Relaxed structures: Pm-3m ScPt(110) on P-3m1 Sm2O2S(0001)

4 cells of ScPt(110) on 5 of Sm2O2S(0001), with [001] along [1-100]; the film is strained by +4.8% and +2.7% in the plane and −3.0% along its normal. The learned potential PET-MAD placed the film on the substrate, for up to three pairs of terminations. DFT then relaxed up to 6 Å on each side of the interface, with the rest of the substrate held and the rest of the film rigid, and the same atoms of each slab alone.

The interface (30 O, 20 Pt, 15 S, 20 Sc and 30 Sm atoms), relaxed in r2SCAN+rVV10:
115
Lattice="0 6.741 0 -9.7298 -3.3705 0 0 0 43.2" pbc="T T F"
O -5.838 -1.125 7.039
O -7.784 2.246 7.039
O -3.892 2.246 7.039
O -0.001 2.246 7.039
O -1.946 5.616 7.039
Sm -7.785 -2.248 7.595
Sm -5.839 1.122 7.595
Sm -1.947 1.122 7.595
Sm -3.893 4.492 7.595
Sm -0.001 4.492 7.595
S -7.786 0.001 9.444
S -3.894 0.001 9.444
S -0.002 0.001 9.444
S -5.84 3.371 9.444
S -1.948 3.371 9.444
Sm -5.842 -1.125 11.29
Sm -7.788 2.245 11.29
Sm -3.896 2.245 11.29
Sm -0.004 2.245 11.29
Sm -1.95 5.616 11.29
O -7.784 -2.247 11.826
O -5.838 1.124 11.826
O -1.946 1.123 11.826
O -3.892 4.494 11.826
O 0 4.494 11.826
O -5.838 -1.123 13.561
O -7.784 2.247 13.561
O -3.892 2.247 13.561
O 0 2.247 13.561
O -1.946 5.617 13.561
Sm -7.784 -2.247 14.164
Sm -5.838 1.124 14.164
Sm -1.946 1.123 14.164
Sm -3.892 4.494 14.164
Sm 0 4.494 14.164
S -7.784 0 16.054
S -3.892 0 16.054
S 0 0 16.054
S -5.838 3.37 16.054
S -1.946 3.37 16.054
Sm -5.838 -1.123 17.943
Sm -7.784 2.247 17.943
Sm -3.892 2.247 17.943
Sm 0 2.247 17.943
Sm -1.946 5.617 17.943
O -7.784 -2.247 18.546
O -5.838 1.124 18.546
O -1.946 1.123 18.546
O -3.892 4.494 18.546
O 0 4.494 18.546
O -5.838 -1.123 20.281
O -7.784 2.247 20.281
O -3.892 2.247 20.281
O 0 2.247 20.281
O -1.946 5.617 20.281
Sm -7.778 -2.228 20.87
Sm -5.85 1.113 20.886
Sm -1.951 1.143 20.87
Sm -3.879 4.483 20.886
Sm 0 4.476 20.89
S -7.745 -0.056 22.74
S 0.001 0.136 22.716
S -1.984 3.314 22.737
S -3.938 -0.003 22.843
S -5.788 3.368 22.845
Sm -7.902 2.29 24.478
Sm -1.829 5.659 24.475
Sm -5.747 -1.157 24.792
Sm -3.986 2.204 24.802
Sm -0.002 2.318 24.841
O 0 4.514 24.896
O -7.654 -2.27 25.384
O -6.451 0.886 25.439
O -2.068 1.099 25.385
O -3.249 4.234 25.446
Sc -7.458 -2.51 27.401
Sc -7.057 0.83 27.388
Sc -2.251 0.86 27.404
Sc -2.644 4.197 27.388
Pt -9.72 2.454 27.579
Pt -9.721 -0.761 27.738
Pt -4.868 -0.843 27.671
Pt -4.846 2.529 27.685
Sc -9.713 -2.576 29.68
Pt -7.334 -0.836 29.721
Sc -4.79 0.84 29.719
Sc -9.709 0.896 29.716
Pt -7.233 2.5 29.694
Pt -2.382 2.537 29.725
Sc -4.904 4.216 29.719
Pt -2.48 5.867 29.686
Pt -9.694 -0.842 31.895
Pt -4.829 -0.842 31.895
Sc -7.261 0.844 31.895
Sc -2.396 0.844 31.895
Pt -9.694 2.529 31.895
Pt -4.829 2.529 31.895
Sc -7.261 4.214 31.895
Sc -2.396 4.214 31.895
Sc -9.699 -2.525 34.123
Sc -9.699 0.846 34.123
Sc -4.834 0.845 34.123
Sc -4.834 4.216 34.123
Pt -7.277 -0.843 34.153
Pt -7.277 2.527 34.153
Pt -2.412 2.527 34.153
Pt -2.412 5.897 34.153
Pt -9.709 -0.842 36.148
Pt -4.845 -0.841 36.148
Pt -9.709 2.529 36.148
Pt -4.845 2.529 36.148
Sc -7.269 0.845 36.331
Sc -2.404 0.845 36.331
Sc -7.269 4.216 36.331
Sc -2.404 4.216 36.331

The strained slab of Pm-3m ScPt(110) alone (20 Pt and 20 Sc atoms), relaxed in r2SCAN+rVV10:
40
Lattice="0 6.741 0 -9.7298 -3.3705 0 0 0 22.4" pbc="T T F"
Sc -7.274 0.803 6.796
Sc -2.409 0.803 6.796
Sc -7.274 4.173 6.796
Sc -2.409 4.173 6.796
Pt -9.71 -0.884 6.975
Pt -4.846 -0.884 6.975
Pt -9.71 2.487 6.975
Pt -4.846 2.487 6.975
Sc -9.707 -2.569 9.004
Pt -7.275 -0.883 8.965
Sc -9.707 0.802 9.004
Sc -4.842 0.802 9.004
Pt -7.275 2.487 8.965
Pt -2.41 2.487 8.965
Sc -4.842 4.172 9.004
Pt -2.41 5.858 8.965
Pt -9.709 -0.883 11.2
Pt -4.844 -0.883 11.2
Sc -7.276 0.802 11.2
Sc -2.411 0.802 11.2
Pt -9.709 2.487 11.2
Pt -4.844 2.487 11.2
Sc -7.276 4.172 11.2
Sc -2.411 4.172 11.2
Sc -9.714 -2.567 13.428
Sc -9.714 0.804 13.428
Sc -4.849 0.804 13.428
Sc -4.849 4.174 13.428
Pt -7.293 -0.885 13.458
Pt -7.293 2.485 13.458
Pt -2.428 2.485 13.458
Pt -2.428 5.856 13.458
Pt -9.725 -0.883 15.453
Pt -4.86 -0.883 15.453
Pt -9.725 2.487 15.453
Pt -4.86 2.487 15.453
Sc -7.284 0.804 15.636
Sc -2.419 0.804 15.636
Sc -7.284 4.174 15.636
Sc -2.419 4.174 15.636
